Relaxed crystal structures

Ni3Pt (P2/m), relaxed in r2SCAN:
{"group": "P2/m", "cell": {"a": 4.383, "b": 2.628, "c": 8.473, "beta": 101.82}, "sites": [["Pt", "2m", 0.8632, 0, 0.1327], ["Ni", "2n", 0.3679, 0.5, 0.1369], ["Ni", "2m", 0.6185, 0, 0.3818], ["Ni", "2n", 0.1301, 0.5, 0.3856]]}

Ni3Pd (P2/m), relaxed in r2SCAN:
{"group": "P2/m", "cell": {"a": 4.383, "b": 2.59, "c": 8.493, "beta": 102.02}, "sites": [["Pd", "2m", 0.8491, 0, 0.1272], ["Ni", "2n", 0.359, 0.5, 0.1425], ["Ni", "2m", 0.6157, 0, 0.3831], ["Ni", "2n", 0.1216, 0.5, 0.3842]]}

Ni3Pd (C2/m), relaxed in r2SCAN:
{"group": "C2/m", "cell": {"a": 4.396, "b": 7.709, "c": 8.511, "beta": 101.19}, "sites": [["Pd", "2a", 0, 0, 0], ["Pd", "4i", 0.7419, 0, 0.2564], ["Ni", "4g", 0, 0.3276, 0], ["Ni", "8j", 0.747, 0.3307, 0.2562], ["Ni", "2d", 0.5, 0, 0.5], ["Ni", "4h", 0, 0.1739, 0.5]]}
